Relaxed structures: P63/mmc Tb(10-11) on P63/mmc Ru2B3(10-12)

5 cells of Tb(10-11) on 3 of Ru2B3(10-12), with [1-10-1] along [1-210]; the film is strained by +3.8% and −1.8% in the plane and −0.7% along its normal. The learned potential PET-MAD placed the film on the substrate, for up to three pairs of terminations. DFT then relaxed up to 6 Å on each side of the interface, with the rest of the substrate held and the rest of the film rigid, and the same atoms of each slab alone.

The interface (B90Ru60Tb50), relaxed in r2SCAN+rVV10:
200
Lattice="-8.7211 0 0 -2.907 -13.7178 0 0 0 38.4" pbc="T T F"
B -10.174 -7.941 7.228
B -7.267 -7.941 7.228
B -4.36 -7.941 7.228
Ru -8.72 -6.54 7.37
Ru -5.813 -6.54 7.37
Ru -2.906 -6.54 7.37
Ru -8.722 -2.491 7.612
Ru -5.815 -2.491 7.612
Ru -2.908 -2.491 7.612
B -7.275 -0.899 7.716
B -4.368 -0.899 7.716
B -1.461 -0.899 7.716
B -10.173 -10.815 8.059
B -7.266 -10.815 8.059
B -4.359 -10.815 8.059
Ru -8.719 -9.266 8.245
Ru -5.812 -9.266 8.245
Ru -2.905 -9.266 8.245
B -8.722 -4.588 8.225
B -5.814 -4.588 8.225
B -2.908 -4.588 8.225
B -7.268 -3.619 8.711
B -4.361 -3.619 8.711
B -1.454 -3.619 8.711
Ru -10.171 -12.858 8.786
Ru -7.264 -12.858 8.786
Ru -4.357 -12.858 8.786
B -8.719 -11.303 8.921
B -5.811 -11.303 8.921
B -2.905 -11.303 8.921
B -8.719 -7.267 9.258
B -5.812 -7.267 9.258
B -2.905 -7.267 9.258
Ru -7.268 -5.62 9.59
Ru -4.361 -5.62 9.59
Ru -1.454 -5.62 9.59
Ru -7.269 -1.707 9.842
Ru -4.362 -1.707 9.842
Ru -1.455 -1.707 9.842
B -8.721 -0.068 10.08
B -5.814 -0.068 10.08
B -2.907 -0.068 10.08
B -8.722 -9.89 10.289
B -5.814 -9.89 10.289
B -2.907 -9.89 10.289
Ru -10.174 -8.277 10.588
Ru -7.267 -8.277 10.588
Ru -4.36 -8.277 10.588
B -7.268 -3.736 10.592
B -4.361 -3.736 10.592
B -1.454 -3.736 10.592
Ru -8.72 -11.891 11.134
Ru -5.813 -11.891 11.134
Ru -2.906 -11.891 11.134
B -8.722 -2.715 11.097
B -5.815 -2.715 11.097
B -2.908 -2.715 11.097
B -10.175 -10.298 11.371
B -7.267 -10.298 11.371
B -4.36 -10.298 11.371
B -7.266 -6.362 11.626
B -4.359 -6.362 11.626
B -1.452 -6.362 11.626
Ru -8.722 -4.74 11.9
Ru -5.814 -4.74 11.9
Ru -2.907 -4.74 11.9
Ru -8.722 -0.802 12.146
Ru -5.815 -0.802 12.146
Ru -2.908 -0.802 12.146
B -10.175 -12.906 12.407
B -7.268 -12.906 12.407
B -4.361 -12.906 12.407
B -10.175 -8.958 12.653
B -7.268 -8.958 12.653
B -4.361 -8.958 12.653
Ru -8.721 -7.353 12.922
Ru -5.814 -7.353 12.922
Ru -2.907 -7.353 12.922
B -8.721 -2.829 12.941
B -5.814 -2.829 12.941
B -2.907 -2.829 12.941
Ru -10.176 -10.982 13.441
Ru -7.249 -10.983 13.443
Ru -4.364 -10.986 13.445
B -4.359 -1.814 13.437
B -1.455 -1.808 13.435
B -7.272 -1.802 13.464
B -8.713 -9.38 13.718
B -5.809 -9.379 13.733
B -2.91 -9.383 13.719
B -8.709 -5.424 13.977
B -5.817 -5.422 13.978
B -2.917 -5.429 13.976
Ru -7.278 -3.819 14.241
Ru -4.368 -3.828 14.237
Ru -1.459 -3.837 14.208
Ru -7.253 -13.616 14.436
Ru -10.176 -13.604 14.462
Ru -4.373 -13.606 14.459
B -8.706 -11.981 14.678
B -2.913 -12.004 14.731
B -5.801 -11.995 14.781
B -8.699 -8.034 14.977
B -5.804 -8.05 14.993
B -2.907 -8.045 14.982
Ru -1.448 -6.452 15.216
Ru -7.245 -6.441 15.248
Ru -4.37 -6.445 15.247
B -7.325 -1.877 15.336
B -4.386 -1.907 15.283
B -1.451 -1.895 15.27
Ru -8.688 -10.061 15.752
Ru -5.797 -10.08 15.815
Ru -2.9 -10.086 15.759
B -8.755 -0.876 15.845
B -5.816 -0.87 15.792
B -2.925 -0.875 15.771
B -10.158 -8.491 15.979
B -7.254 -8.454 16.039
B -4.345 -8.464 16.039
B -7.285 -4.465 16.394
B -4.384 -4.467 16.412
B -1.445 -4.527 16.351
Ru -2.897 -2.907 16.527
Ru -8.804 -2.915 16.569
Ru -5.867 -2.84 16.567
Ru -2.92 -12.693 16.738
Ru -8.534 -12.636 16.655
Ru -5.764 -12.693 16.892
B -7.223 -11.082 17.214
B -4.33 -11.089 17.166
B -10.145 -7.16 17.299
B -7.208 -7.123 17.378
B -4.386 -7.121 17.364
B -10.053 -11.403 17.507
Ru -8.711 -5.611 17.548
Ru -2.9 -5.599 17.559
Ru -5.799 -5.54 17.612
B -2.911 -1.009 17.603
B -5.867 -0.764 17.725
B -1.326 -0.167 17.949
B -10.021 -13.148 18.014
Ru -10.133 -9.26 17.962
Ru -4.285 -9.16 18.061
Ru -7.3 -9.147 18.074
B -2.833 -7.712 18.164
B -8.723 -7.648 18.23
B -1.639 -1.964 18.183
B -4.294 -0.189 18.187
B -5.782 -7.636 18.419
Tb -4.497 -2.861 18.996
Tb -7.984 -1.529 19.046
Tb -3.118 -11.681 19.484
Tb -1.367 -4.154 19.457
Tb -8.325 -11.981 19.553
Tb -4.023 -6.455 20.067
Tb -7.276 -6.214 20.08
Tb -2.56 -0.422 20.188
Tb -5.957 -9.627 20.289
Tb -9.683 -8.77 20.53
Tb -7.549 -3.471 22.539
Tb -5.306 -0.772 22.468
Tb -3.54 -8.993 22.713
Tb -9.927 -6.158 22.702
Tb -5.846 -11.737 22.763
Tb -2.5 -2.946 22.806
Tb -0.068 -0.123 22.844
Tb -9.341 -11.184 23
Tb -7.098 -8.319 23.118
Tb -4.816 -5.632 23.162
Tb -3.443 -11.313 25.268
Tb -9.838 -8.569 25.268
Tb -7.513 -5.826 25.268
Tb -5.187 -3.082 25.268
Tb -2.861 -0.339 25.268
Tb -9.339 -13.529 25.72
Tb -7.013 -10.785 25.72
Tb -4.688 -8.042 25.72
Tb -2.362 -5.298 25.72
Tb -8.758 -2.555 25.72
Tb -3.369 -13.67 28.044
Tb -9.764 -10.927 28.044
Tb -7.438 -8.183 28.044
Tb -5.113 -5.44 28.044
Tb -2.787 -2.696 28.044
Tb -6.946 -13.127 28.518
Tb -4.62 -10.383 28.518
Tb -2.295 -7.639 28.518
Tb -8.69 -4.896 28.518
Tb -6.364 -2.152 28.518
Tb -9.737 -13.272 30.681
Tb -7.412 -10.528 30.681
Tb -5.086 -7.785 30.681
Tb -2.76 -5.041 30.681
Tb -9.156 -2.297 30.681
Tb -4.548 -12.703 31.095
Tb -2.223 -9.959 31.095
Tb -8.618 -7.216 31.095
Tb -6.293 -4.472 31.095
Tb -3.967 -1.728 31.095

The strained slab of P63/mmc Tb(10-11) alone (Tb50), relaxed in r2SCAN+rVV10:
50
Lattice="-8.7211 0 0 -2.907 -13.7178 0 0 0 25.6" pbc="T T F"
Tb -8.366 -12.066 7.31
Tb -6.04 -9.324 7.309
Tb -3.715 -6.579 7.311
Tb -1.389 -3.836 7.31
Tb -7.785 -1.091 7.311
Tb -3.113 -11.545 7.668
Tb -9.508 -8.803 7.667
Tb -7.183 -6.059 7.668
Tb -4.857 -3.315 7.665
Tb -2.532 -0.571 7.667
Tb -5.899 -11.692 9.849
Tb -3.574 -8.947 9.848
Tb -9.968 -6.205 9.848
Tb -7.643 -3.461 9.848
Tb -5.317 -0.718 9.847
Tb -9.501 -11.142 10.309
Tb -7.174 -8.399 10.308
Tb -4.849 -5.654 10.31
Tb -2.523 -2.912 10.308
Tb -0.198 -0.168 10.309
Tb -3.505 -11.276 12.574
Tb -9.9 -8.532 12.574
Tb -7.574 -5.788 12.574
Tb -5.249 -3.045 12.574
Tb -2.923 -0.301 12.574
Tb -9.401 -13.492 13.026
Tb -7.075 -10.748 13.026
Tb -4.749 -8.005 13.026
Tb -2.424 -5.261 13.026
Tb -8.819 -2.518 13.026
Tb -3.43 -13.633 15.35
Tb -9.825 -10.89 15.35
Tb -7.5 -8.146 15.35
Tb -5.174 -5.402 15.35
Tb -2.849 -2.659 15.35
Tb -7.008 -13.089 15.824
Tb -4.682 -10.346 15.824
Tb -2.356 -7.602 15.824
Tb -8.752 -4.859 15.824
Tb -6.426 -2.115 15.824
Tb -9.799 -13.235 17.987
Tb -7.473 -10.491 17.987
Tb -5.148 -7.747 17.987
Tb -2.822 -5.004 17.987
Tb -0.496 -2.26 17.987
Tb -4.61 -12.666 18.401
Tb -2.284 -9.922 18.401
Tb -8.68 -7.178 18.401
Tb -6.354 -4.435 18.401
Tb -4.029 -1.691 18.401

The interface (B90Ru60Tb50), relaxed in r2SCAN+rVV10:
200
Lattice="-8.7211 0 0 -2.907 -13.7178 0 0 0 38.4" pbc="T T F"
B -10.173 -10.653 7.249
B -7.266 -10.653 7.249
B -4.359 -10.653 7.249
Ru -8.72 -9.181 7.498
Ru -5.813 -9.181 7.498
Ru -2.906 -9.181 7.498
B -8.721 -4.422 7.675
B -5.814 -4.422 7.675
B -2.906 -4.422 7.675
B -7.268 -3.615 7.819
B -4.361 -3.615 7.819
B -1.454 -3.615 7.819
Ru -10.174 -12.739 8.021
Ru -7.267 -12.739 8.021
Ru -4.36 -12.739 8.021
B -8.719 -11.218 8.037
B -5.812 -11.218 8.037
B -2.905 -11.218 8.037
B -8.715 -7.228 8.317
B -5.808 -7.228 8.317
B -2.901 -7.228 8.317
Ru -7.265 -5.674 8.672
Ru -4.358 -5.674 8.672
Ru -1.451 -5.674 8.672
Ru -7.265 -1.765 8.937
Ru -4.358 -1.765 8.937
Ru -1.451 -1.765 8.937
B -8.719 -0.194 9.042
B -5.812 -0.194 9.042
B -2.905 -0.194 9.042
B -8.721 -9.87 9.439
B -5.814 -9.87 9.439
B -2.907 -9.87 9.439
Ru -10.173 -8.248 9.718
Ru -7.266 -8.248 9.718
Ru -4.359 -8.248 9.718
B -7.266 -3.745 9.701
B -4.359 -3.745 9.701
B -1.452 -3.745 9.701
Ru -8.721 -11.901 10.232
Ru -5.814 -11.901 10.232
Ru -2.907 -11.901 10.232
B -8.72 -2.709 10.206
B -5.813 -2.709 10.206
B -2.906 -2.709 10.206
B -10.174 -10.29 10.486
B -7.267 -10.29 10.486
B -4.36 -10.29 10.486
B -7.266 -6.335 10.72
B -4.359 -6.335 10.72
B -1.452 -6.335 10.72
Ru -8.72 -4.737 11.019
Ru -5.814 -4.737 11.019
Ru -2.906 -4.737 11.019
Ru -8.722 -0.799 11.257
Ru -5.814 -0.799 11.257
Ru -2.907 -0.799 11.257
B -10.175 -12.911 11.507
B -7.268 -12.911 11.507
B -4.361 -12.911 11.507
B -10.175 -8.956 11.765
B -7.268 -8.956 11.765
B -4.361 -8.956 11.765
Ru -8.721 -7.352 12.034
Ru -5.814 -7.352 12.034
Ru -2.907 -7.352 12.034
B -8.721 -2.823 12.043
B -5.814 -2.823 12.043
B -2.907 -2.823 12.043
B -7.268 -1.791 12.537
B -4.361 -1.791 12.537
B -1.453 -1.791 12.537
Ru -10.175 -10.985 12.556
Ru -7.268 -10.985 12.556
Ru -4.361 -10.985 12.556
B -8.721 -9.38 12.825
B -5.814 -9.38 12.825
B -2.907 -9.38 12.825
B -8.721 -5.432 13.072
B -5.814 -5.432 13.072
B -2.907 -5.432 13.072
Ru -7.264 -3.821 13.331
Ru -4.363 -3.818 13.332
Ru -1.454 -3.816 13.331
Ru -10.173 -13.606 13.589
Ru -7.267 -13.604 13.593
Ru -4.357 -13.601 13.6
B -8.721 -12.004 13.864
B -5.819 -11.999 13.862
B -2.9 -12.006 13.864
B -2.907 -8.051 14.093
B -8.717 -8.046 14.093
B -5.819 -8.046 14.103
Ru -7.267 -6.454 14.343
Ru -4.361 -6.458 14.332
Ru -1.454 -6.449 14.325
B -7.266 -1.91 14.385
B -4.362 -1.902 14.387
B -1.45 -1.905 14.391
Ru -8.723 -10.072 14.882
Ru -5.819 -10.057 14.908
Ru -2.9 -10.081 14.876
B -8.714 -0.893 14.913
B -5.821 -0.887 14.91
B -2.901 -0.893 14.909
B -10.173 -8.451 15.145
B -7.287 -8.435 15.2
B -4.345 -8.434 15.179
B -7.256 -4.535 15.387
B -4.369 -4.534 15.38
B -1.461 -4.514 15.373
Ru -8.711 -2.933 15.632
Ru -5.812 -2.932 15.64
Ru -2.92 -2.92 15.636
Ru -8.732 -12.699 15.927
Ru -5.813 -12.706 15.921
Ru -2.891 -12.713 15.944
B -10.162 -11.086 16.21
B -7.34 -11.079 16.213
B -4.299 -11.074 16.168
B -10.168 -7.105 16.44
B -7.277 -7.098 16.525
B -4.348 -7.111 16.519
Ru -8.731 -5.515 16.626
Ru -2.917 -5.523 16.606
Ru -5.803 -5.553 16.652
B -8.712 -1.037 16.793
B -5.833 -0.969 16.776
B -2.887 -0.985 16.79
Ru -10.15 -9.132 17.148
B -5.814 -10.738 17.165
Ru -4.334 -9.108 17.213
B -10.217 -13.683 17.327
Ru -7.364 -9.082 17.271
B -4.368 -0.006 17.333
B -1.39 -0.045 17.359
B -8.779 -7.485 17.528
B -2.789 -7.505 17.537
B -5.862 -7.576 17.644
B -5.805 -3.783 17.749
B -3.115 -3.755 17.73
B -8.649 -3.74 17.739
Ru -7.226 -2.168 17.95
Ru -4.385 -2.101 17.869
Ru -1.477 -2.198 17.961
Ru -7.237 -11.776 18.214
Ru -4.358 -11.797 18.177
Ru -10.165 -11.651 18.299
B -2.949 -10.233 18.386
B -8.555 -10.403 18.904
Tb -7.266 -5.894 19.242
Tb -4.239 -6.512 19.285
Tb -1.574 -5.039 19.27
Tb -6.012 -0.069 19.607
Tb -5.882 -9.593 19.677
Tb -2.766 -0.154 19.665
Tb -10.066 -8.498 19.857
Tb -4.917 -3.22 20.235
Tb -8.565 -2.085 20.189
Tb -3.028 -11.656 20.593
Tb -8.688 -11.05 21.717
Tb -6.938 -8.232 22.508
Tb -4.493 -5.777 22.546
Tb -2.219 -2.934 22.453
Tb -9.698 -6.189 22.72
Tb -8.429 -0.249 22.743
Tb -3.296 -9.019 22.779
Tb -5.601 -11.806 22.904
Tb -7.302 -3.648 22.886
Tb -5.059 -0.755 22.933
Tb -2.847 -11.608 25.104
Tb -9.243 -8.865 25.104
Tb -6.917 -6.121 25.104
Tb -4.591 -3.378 25.104
Tb -2.266 -0.634 25.104
Tb -7.998 -12.136 25.556
Tb -5.672 -9.392 25.556
Tb -3.346 -6.649 25.556
Tb -1.021 -3.905 25.556
Tb -7.416 -1.162 25.556
Tb -5.247 -11.994 27.88
Tb -2.922 -9.251 27.88
Tb -9.317 -6.507 27.88
Tb -6.991 -3.764 27.88
Tb -4.666 -1.02 27.88
Tb -10.391 -12.538 28.354
Tb -8.065 -9.794 28.354
Tb -5.74 -7.051 28.354
Tb -3.414 -4.307 28.354
Tb -1.088 -1.564 28.354
Tb -7.599 -12.393 30.517
Tb -5.274 -9.649 30.517
Tb -2.948 -6.906 30.517
Tb -9.344 -4.162 30.517
Tb -7.018 -1.419 30.517
Tb -4.067 -12.962 30.931
Tb -10.463 -10.218 30.931
Tb -8.137 -7.475 30.931
Tb -5.811 -4.731 30.931
Tb -3.486 -1.988 30.931

The interface (B90Ru60Tb50), relaxed in r2SCAN+rVV10:
200
Lattice="-8.7211 0 0 -2.907 -13.7178 0 0 0 38.4" pbc="T T F"
Ru -8.722 -2.514 7.194
Ru -5.815 -2.514 7.194
Ru -2.908 -2.514 7.194
B -7.27 -0.897 7.29
B -4.363 -0.897 7.29
B -1.456 -0.897 7.29
B -10.172 -10.701 7.643
B -7.265 -10.701 7.643
B -4.358 -10.701 7.643
Ru -8.719 -9.243 7.918
Ru -5.812 -9.243 7.918
Ru -2.905 -9.243 7.918
B -8.721 -4.549 7.934
B -5.814 -4.549 7.934
B -2.907 -4.549 7.934
Ru -10.171 -12.859 8.341
Ru -7.264 -12.859 8.341
Ru -4.357 -12.859 8.341
B -7.267 -3.642 8.251
B -4.36 -3.642 8.251
B -1.453 -3.642 8.251
B -8.719 -11.305 8.415
B -5.812 -11.305 8.415
B -2.905 -11.305 8.415
B -8.716 -7.253 8.726
B -5.809 -7.253 8.726
B -2.901 -7.253 8.726
Ru -7.268 -5.657 9.065
Ru -4.36 -5.657 9.065
Ru -1.453 -5.657 9.065
Ru -7.269 -1.715 9.409
Ru -4.362 -1.715 9.409
Ru -1.455 -1.715 9.409
B -8.721 -0.071 9.635
B -5.814 -0.071 9.635
B -2.907 -0.071 9.635
B -8.721 -9.892 9.855
B -5.814 -9.892 9.855
B -2.907 -9.892 9.855
Ru -10.173 -8.253 10.138
Ru -7.266 -8.253 10.138
Ru -4.359 -8.253 10.138
B -7.268 -3.755 10.149
B -4.361 -3.755 10.149
B -1.454 -3.755 10.149
B -8.722 -2.728 10.65
B -5.815 -2.728 10.65
B -2.908 -2.728 10.65
Ru -8.72 -11.892 10.683
Ru -5.813 -11.892 10.683
Ru -2.906 -11.892 10.683
B -10.174 -10.292 10.916
B -7.267 -10.292 10.916
B -4.36 -10.292 10.916
B -7.267 -6.347 11.153
B -4.36 -6.347 11.153
B -1.453 -6.347 11.153
Ru -8.721 -4.746 11.449
Ru -5.814 -4.746 11.449
Ru -2.907 -4.746 11.449
Ru -8.722 -0.804 11.699
Ru -5.814 -0.804 11.699
Ru -2.907 -0.804 11.699
B -10.175 -12.893 11.957
B -7.268 -12.893 11.957
B -4.36 -12.893 11.957
B -10.175 -8.958 12.199
B -7.268 -8.958 12.199
B -4.361 -8.958 12.199
Ru -8.721 -7.353 12.468
Ru -5.814 -7.353 12.468
Ru -2.907 -7.353 12.468
B -8.721 -2.829 12.487
B -5.814 -2.829 12.487
B -2.907 -2.829 12.487
Ru -10.175 -10.985 12.998
Ru -7.268 -10.985 12.998
Ru -4.361 -10.985 12.998
B -7.268 -1.791 12.979
B -4.361 -1.791 12.979
B -1.453 -1.791 12.979
B -8.723 -9.384 13.27
B -5.812 -9.384 13.269
B -2.908 -9.384 13.277
B -8.722 -5.436 13.512
B -5.816 -5.435 13.511
B -2.906 -5.438 13.51
Ru -7.268 -3.814 13.776
Ru -4.359 -3.823 13.767
Ru -1.453 -3.82 13.769
Ru -10.178 -13.595 14.026
Ru -7.267 -13.605 14.013
Ru -4.353 -13.597 14.028
B -8.725 -12.001 14.293
B -5.812 -11.997 14.276
B -2.906 -11.997 14.338
B -2.911 -8.052 14.536
B -8.728 -8.049 14.529
B -5.811 -8.049 14.529
Ru -7.269 -6.453 14.768
Ru -4.359 -6.454 14.775
Ru -1.456 -6.456 14.771
B -7.266 -1.884 14.832
B -4.354 -1.903 14.822
B -1.448 -1.893 14.828
Ru -8.723 -10.074 15.335
Ru -5.824 -10.079 15.329
B -5.805 -0.879 15.346
B -2.91 -0.892 15.333
Ru -2.917 -10.068 15.363
B -8.714 -0.841 15.371
B -10.181 -8.454 15.604
B -7.271 -8.467 15.566
B -4.363 -8.456 15.601
B -7.27 -4.504 15.818
B -4.357 -4.517 15.817
B -1.446 -4.517 15.817
Ru -8.73 -2.906 16.078
Ru -5.796 -2.916 16.077
Ru -2.901 -2.917 16.08
Ru -8.74 -12.677 16.342
Ru -5.817 -12.693 16.316
Ru -2.903 -12.648 16.458
B -10.173 -11.036 16.696
B -7.27 -11.166 16.806
B -4.412 -11.071 16.756
B -10.199 -7.097 16.921
B -7.269 -7.112 16.895
B -4.334 -7.098 16.925
Ru -2.899 -5.521 17.049
Ru -8.717 -5.54 17.066
Ru -5.822 -5.538 17.064
B -8.665 -0.929 17.242
B -5.799 -0.946 17.232
B -2.941 -0.949 17.222
B -4.365 -13.702 17.64
Ru -7.258 -9.176 17.566
Ru -10.159 -9.102 17.637
Ru -4.425 -9.118 17.636
B -10.107 -13.626 17.818
B -7.281 -13.591 17.757
B -8.7 -7.623 17.806
B -5.823 -7.592 17.805
B -2.925 -7.544 18.009
B -8.903 -3.694 18.092
B -5.699 -3.7 18.085
B -2.864 -3.793 18.214
Ru -7.261 -2.128 18.345
Ru -4.318 -2.159 18.418
Ru -1.46 -2.059 18.352
Tb -9.062 -11.335 19.049
Tb -5.664 -11.8 19.097
Tb -1.322 -6.176 19.605
Tb -4.411 -5.874 19.615
Tb -7.331 -4.333 19.929
Tb -0.023 -0.077 19.937
Tb -3.233 -9.308 20.006
Tb -7.104 -8.319 20.147
Tb -5.489 -0.531 20.083
Tb -2.53 -2.916 20.674
Tb -3.295 -11.329 22.667
Tb -9.712 -8.619 22.654
Tb -7.427 -5.874 22.716
Tb -5.169 -3.092 22.656
Tb -2.763 -0.249 22.693
Tb -6.867 -10.799 22.786
Tb -8.553 -2.479 22.919
Tb -4.604 -7.963 22.957
Tb -2.265 -5.36 22.976
Tb -9.237 -13.42 23.131
Tb -3.244 -13.669 25.267
Tb -9.639 -10.925 25.267
Tb -7.314 -8.181 25.267
Tb -4.988 -5.438 25.267
Tb -2.662 -2.694 25.267
Tb -6.814 -13.141 25.719
Tb -4.489 -10.398 25.719
Tb -2.163 -7.654 25.719
Tb -8.558 -4.91 25.719
Tb -6.233 -2.167 25.719
Tb -9.565 -13.283 28.043
Tb -7.239 -10.539 28.043
Tb -4.913 -7.795 28.043
Tb -2.588 -5.052 28.043
Tb -8.983 -2.308 28.043
Tb -4.421 -12.739 28.517
Tb -10.816 -9.995 28.517
Tb -8.491 -7.252 28.517
Tb -6.165 -4.508 28.517
Tb -3.84 -1.765 28.517
Tb -7.212 -12.884 30.68
Tb -4.887 -10.14 30.68
Tb -2.561 -7.397 30.68
Tb -8.957 -4.653 30.68
Tb -6.631 -1.91 30.68
Tb -10.745 -12.315 31.094
Tb -8.419 -9.572 31.094
Tb -6.093 -6.828 31.094
Tb -3.768 -4.084 31.094
Tb -1.442 -1.341 31.094
